Relaxed structures from a DFT study of the etch step (*Si)2(*SiH)SiH + F(g) → (*Si)2(*SiH)Si• + HF(g) (F• taking H) on Si(100)-(2×1), with one H on each dimer atom

They can include metastable forms and reference structures, such as a clean host or a free molecule. Learned potentials proposed many of the starting structures, and made any amorphous part.

A slab (FH24Si56, net moment 1 μB), relaxed in r2SCAN+rVV10 with the first 32 atoms held:
81
Lattice="10.8715 0 0 0 10.8715 0 0 0 25" pbc="T T F"
H 0.806 0.806 6.005
H 6.239 0.804 6
H 1.912 1.912 6.005
H 7.35 1.914 6
H 3.524 3.524 6.005
H 8.957 3.522 6
H 4.63 4.63 6.005
H 10.068 4.632 6
H 0.804 6.239 6
H 6.242 6.242 6.005
H 7.348 7.348 6.005
H 1.914 7.35 6
H 3.522 8.957 6
H 8.959 8.959 6.005
H 4.632 10.068 6
H 10.066 10.066 6.005
Si 0 0 6.928
Si 5.436 0 6.928
Si 2.718 2.718 6.928
Si 8.154 2.718 6.928
Si 0 5.436 6.928
Si 5.436 5.436 6.928
Si 2.718 8.154 6.928
Si 8.154 8.154 6.928
Si 4.077 1.359 8.287
Si 9.513 1.359 8.287
Si 1.359 4.077 8.287
Si 6.795 4.077 8.287
Si 4.077 6.795 8.287
Si 9.513 6.795 8.287
Si 1.359 9.513 8.287
Si 6.795 9.513 8.287
Si 8.129 0.025 9.644
Si 5.459 2.695 9.644
Si 10.855 2.728 9.642
Si 8.174 5.425 9.641
Si 2.694 5.46 9.645
Si 0.025 8.129 9.647
Si 5.426 8.17 9.642
Si 2.729 10.852 9.641
Si 1.344 1.34 10.945
Si 4.077 4.077 10.918
Si 6.814 6.809 10.945
Si 9.511 9.515 10.919
Si 6.794 1.359 11.085
Si 9.519 4.082 11.051
Si 1.36 6.794 11.09
Si 4.072 9.506 11.051
Si 2.712 2.717 12.234
Si 5.437 5.442 12.234
Si 8.177 8.184 12.276
Si 10.842 10.849 12.277
Si 8.158 2.75 12.454
Si 10.867 5.416 12.471
Si 2.738 8.158 12.471
Si 5.404 10.867 12.453
Si 9.583 1.338 13.723
Si 3.998 1.432 13.715
Si 1.442 4.002 13.732
Si 6.722 4.156 13.715
Si 4.152 6.712 13.732
Si 9.444 6.845 13.733
Si 6.816 9.443 13.722
Si 1.31 9.581 13.733
Si 4.942 3.212 14.927
Si 8.349 10.676 14.939
Si 2.218 0.511 14.952
Si 0.516 2.218 14.957
Si 3.24 4.914 14.953
Si 7.643 5.936 14.952
Si 5.937 7.638 14.957
Si 0.028 8.126 15.061
F 1.088 7.064 15.682
H 10.262 8.765 16.245
H 2.601 0.138 16.346
H 7.981 0.172 16.336
H 5.33 2.824 16.315
H 8.016 5.553 16.345
H 0.135 2.593 16.35
H 2.906 5.248 16.364
H 5.562 8.019 16.35

A slab (FH24Si56), relaxed in r2SCAN+rVV10 with the first 32 atoms held:
81
Lattice="10.8715 0 0 0 10.8715 0 0 0 25" pbc="T T F"
H 0.806 0.806 6.005
H 6.239 0.804 6
H 1.912 1.912 6.005
H 7.35 1.914 6
H 3.524 3.524 6.005
H 8.957 3.522 6
H 4.63 4.63 6.005
H 10.068 4.632 6
H 0.804 6.239 6
H 6.242 6.242 6.005
H 7.348 7.348 6.005
H 1.914 7.35 6
H 3.522 8.957 6
H 8.959 8.959 6.005
H 4.632 10.068 6
H 10.066 10.066 6.005
Si 0 0 6.928
Si 5.436 0 6.928
Si 2.718 2.718 6.928
Si 8.154 2.718 6.928
Si 0 5.436 6.928
Si 5.436 5.436 6.928
Si 2.718 8.154 6.928
Si 8.154 8.154 6.928
Si 4.077 1.359 8.287
Si 9.513 1.359 8.287
Si 1.359 4.077 8.287
Si 6.795 4.077 8.287
Si 4.077 6.795 8.287
Si 9.513 6.795 8.287
Si 1.359 9.513 8.287
Si 6.795 9.513 8.287
Si 8.134 0.023 9.645
Si 5.446 2.701 9.647
Si 10.848 2.744 9.645
Si 8.179 5.416 9.64
Si 0.029 8.12 9.648
Si 5.413 8.18 9.644
Si 2.745 10.851 9.639
Si 2.694 5.453 9.65
Si 1.368 1.365 10.909
Si 4.06 4.069 10.942
Si 6.8 6.799 10.912
Si 9.519 9.513 10.914
Si 6.789 1.359 11.072
Si 9.506 4.08 11.082
Si 1.355 6.774 11.098
Si 4.078 9.519 11.081
Si 0.013 0.018 12.225
Si 5.442 5.439 12.224
Si 8.162 8.158 12.233
Si 2.698 2.703 12.274
Si 5.442 0.009 12.487
Si 8.148 2.722 12.48
Si 10.859 5.414 12.52
Si 2.715 8.158 12.475
Si 9.595 1.295 13.67
Si 4.01 1.427 13.749
Si 6.713 4.157 13.726
Si 4.161 6.733 13.697
Si 9.431 6.878 13.737
Si 6.887 9.452 13.718
Si 1.278 9.59 13.713
Si 1.393 3.95 13.784
Si 3.233 4.956 14.936
Si 5.945 7.657 14.945
Si 10.364 8.676 14.947
Si 8.693 10.405 14.94
Si 2.29 0.399 14.997
Si 4.923 3.242 14.959
Si 7.638 5.949 14.951
Si 0.958 2.319 15.501
H 10.544 2.214 16.238
H 2.883 5.399 16.313
H 8.015 5.57 16.344
H 5.552 8.039 16.333
H 10.753 8.306 16.34
H 2.803 10.741 16.297
H 8.288 10.78 16.326
H 5.31 2.876 16.352
F 1.925 2.911 16.685

A slab (FH24Si56, net moment 1 μB), relaxed in r2SCAN+rVV10 with the first 32 atoms held:
81
Lattice="10.8715 0 0 0 10.8715 0 0 0 25" pbc="T T F"
H 0.806 0.806 6.005
H 6.239 0.804 6
H 1.912 1.912 6.005
H 7.35 1.914 6
H 3.524 3.524 6.005
H 8.957 3.522 6
H 4.63 4.63 6.005
H 10.068 4.632 6
H 0.804 6.239 6
H 6.242 6.242 6.005
H 7.348 7.348 6.005
H 1.914 7.35 6
H 3.522 8.957 6
H 8.959 8.959 6.005
H 4.632 10.068 6
H 10.066 10.066 6.005
Si 0 0 6.928
Si 5.436 0 6.928
Si 2.718 2.718 6.928
Si 8.154 2.718 6.928
Si 0 5.436 6.928
Si 5.436 5.436 6.928
Si 2.718 8.154 6.928
Si 8.154 8.154 6.928
Si 4.077 1.359 8.287
Si 9.513 1.359 8.287
Si 1.359 4.077 8.287
Si 6.795 4.077 8.287
Si 4.077 6.795 8.287
Si 9.513 6.795 8.287
Si 1.359 9.513 8.287
Si 6.795 9.513 8.287
Si 8.135 0.022 9.642
Si 5.443 2.702 9.641
Si 10.848 2.744 9.643
Si 8.181 5.415 9.64
Si 2.694 5.455 9.65
Si 0.029 8.119 9.649
Si 5.413 8.179 9.642
Si 2.744 10.851 9.64
Si 1.374 1.373 10.91
Si 4.064 4.072 10.938
Si 6.802 6.799 10.91
Si 9.521 9.513 10.916
Si 6.782 1.357 11.061
Si 9.514 4.082 11.083
Si 1.355 6.774 11.103
Si 4.076 9.516 11.081
Si 0.028 0.013 12.22
Si 5.441 5.444 12.221
Si 8.163 8.155 12.232
Si 2.709 2.707 12.273
Si 5.446 0.002 12.478
Si 8.123 2.737 12.453
Si 10.866 5.41 12.525
Si 2.714 8.158 12.478
Si 9.51 1.241 13.612
Si 4.026 1.428 13.739
Si 6.712 4.165 13.723
Si 4.165 6.734 13.701
Si 9.435 6.877 13.737
Si 6.876 9.437 13.719
Si 1.282 9.596 13.723
Si 1.426 3.966 13.794
Si 3.247 4.964 14.934
Si 7.641 5.951 14.949
Si 5.941 7.654 14.941
Si 10.362 8.676 14.946
Si 8.663 10.379 14.939
Si 2.313 0.409 14.992
Si 4.932 3.242 14.953
Si 1.008 2.347 15.503
H 10.514 2.19 16.072
H 5.322 2.874 16.345
H 2.899 5.393 16.316
H 8.016 5.568 16.342
H 5.552 8.035 16.33
H 10.745 8.311 16.342
H 2.816 10.757 16.298
H 8.282 10.793 16.32
F 1.861 2.915 16.767

A slab (FH24Si56, net moment 1 μB), relaxed in r2SCAN+rVV10 with the first 32 atoms held:
81
Lattice="10.8715 0 0 0 10.8715 0 0 0 25" pbc="T T F"
H 0.806 0.806 6.005
H 6.239 0.804 6
H 1.912 1.912 6.005
H 7.35 1.914 6
H 3.524 3.524 6.005
H 8.957 3.522 6
H 4.63 4.63 6.005
H 10.068 4.632 6
H 0.804 6.239 6
H 6.242 6.242 6.005
H 7.348 7.348 6.005
H 1.914 7.35 6
H 3.522 8.957 6
H 8.959 8.959 6.005
H 4.632 10.068 6
H 10.066 10.066 6.005
Si 0 0 6.928
Si 5.436 0 6.928
Si 2.718 2.718 6.928
Si 8.154 2.718 6.928
Si 0 5.436 6.928
Si 5.436 5.436 6.928
Si 2.718 8.154 6.928
Si 8.154 8.154 6.928
Si 4.077 1.359 8.287
Si 9.513 1.359 8.287
Si 1.359 4.077 8.287
Si 6.795 4.077 8.287
Si 4.077 6.795 8.287
Si 9.513 6.795 8.287
Si 1.359 9.513 8.287
Si 6.795 9.513 8.287
Si 8.128 0.025 9.644
Si 5.458 2.695 9.643
Si 10.855 2.727 9.642
Si 8.173 5.426 9.642
Si 2.694 5.459 9.644
Si 0.025 8.128 9.646
Si 5.426 8.171 9.642
Si 2.727 10.852 9.642
Si 1.342 1.34 10.948
Si 4.077 4.077 10.918
Si 6.814 6.812 10.948
Si 9.512 9.514 10.916
Si 9.519 4.082 11.049
Si 4.072 9.507 11.049
Si 6.794 1.36 11.085
Si 1.361 6.793 11.089
Si 2.713 2.717 12.234
Si 5.437 5.441 12.234
Si 8.181 8.186 12.278
Si 10.84 10.845 12.278
Si 8.159 2.749 12.453
Si 10.868 5.414 12.469
Si 2.74 8.157 12.469
Si 5.404 10.866 12.453
Si 9.58 1.334 13.723
Si 3.999 1.431 13.715
Si 1.442 4.001 13.731
Si 6.722 4.155 13.715
Si 4.152 6.711 13.731
Si 9.447 6.841 13.731
Si 6.82 9.445 13.723
Si 1.312 9.579 13.731
Si 4.941 3.212 14.926
Si 2.219 0.51 14.95
Si 0.515 2.216 14.955
Si 3.24 4.914 14.952
Si 7.643 5.935 14.95
Si 5.937 7.639 14.954
Si 8.296 10.729 14.961
Si 0.033 8.121 15.057
F 1.086 7.067 15.699
H 10.25 8.775 16.223
H 2.602 0.137 16.344
H 7.798 0.355 16.276
H 0.136 2.591 16.348
H 5.326 2.827 16.317
H 8.017 5.552 16.344
H 5.563 8.018 16.348
H 2.906 5.248 16.363

A slab (H23Si56, net moment 1 μB), relaxed in r2SCAN+rVV10 with the first 32 atoms held:
79
Lattice="10.8715 0 0 0 10.8715 0 0 0 25" pbc="T T F"
H 0.806 0.806 6.005
H 6.239 0.804 6
H 1.912 1.912 6.005
H 7.35 1.914 6
H 3.524 3.524 6.005
H 8.957 3.522 6
H 4.63 4.63 6.005
H 10.068 4.632 6
H 0.804 6.239 6
H 6.242 6.242 6.005
H 7.348 7.348 6.005
H 1.914 7.35 6
H 3.522 8.957 6
H 8.959 8.959 6.005
H 4.632 10.068 6
H 10.066 10.066 6.005
Si 0 0 6.928
Si 5.436 0 6.928
Si 2.718 2.718 6.928
Si 8.154 2.718 6.928
Si 0 5.436 6.928
Si 5.436 5.436 6.928
Si 2.718 8.154 6.928
Si 8.154 8.154 6.928
Si 4.077 1.359 8.287
Si 9.513 1.359 8.287
Si 1.359 4.077 8.287
Si 6.795 4.077 8.287
Si 4.077 6.795 8.287
Si 9.513 6.795 8.287
Si 1.359 9.513 8.287
Si 6.795 9.513 8.287
Si 8.129 0.024 9.643
Si 5.456 2.697 9.645
Si 10.85 2.74 9.643
Si 8.177 5.412 9.642
Si 2.694 5.459 9.644
Si 0.023 8.131 9.643
Si 5.413 8.175 9.643
Si 2.742 10.848 9.642
Si 1.36 1.358 10.917
Si 4.074 4.08 10.922
Si 6.796 6.794 10.917
Si 9.512 9.513 10.915
Si 6.793 1.36 11.085
Si 9.513 4.076 11.082
Si 1.358 6.795 11.084
Si 4.078 9.512 11.082
Si -0.001 0 12.23
Si 2.719 2.718 12.237
Si 5.436 5.435 12.237
Si 8.154 8.154 12.23
Si 8.155 2.719 12.484
Si 10.868 5.439 12.483
Si 2.715 8.157 12.483
Si 5.435 10.87 12.484
Si 9.589 1.281 13.723
Si 4 1.431 13.727
Si 1.424 4.002 13.726
Si 6.722 4.154 13.727
Si 4.151 6.729 13.726
Si 9.434 6.874 13.724
Si 6.873 9.436 13.723
Si 1.28 9.591 13.724
Si 2.208 0.507 14.945
Si 0.504 2.208 14.945
Si 4.934 3.22 14.942
Si 3.239 4.915 14.893
Si 7.647 5.945 14.945
Si 5.945 7.65 14.945
Si 10.364 8.662 14.944
Si 8.661 10.365 14.942
H 2.584 0.128 16.339
H 0.124 2.585 16.339
H 5.308 2.846 16.337
H 8.026 5.569 16.339
H 5.569 8.03 16.339
H 10.741 8.284 16.337
H 8.281 10.744 16.336
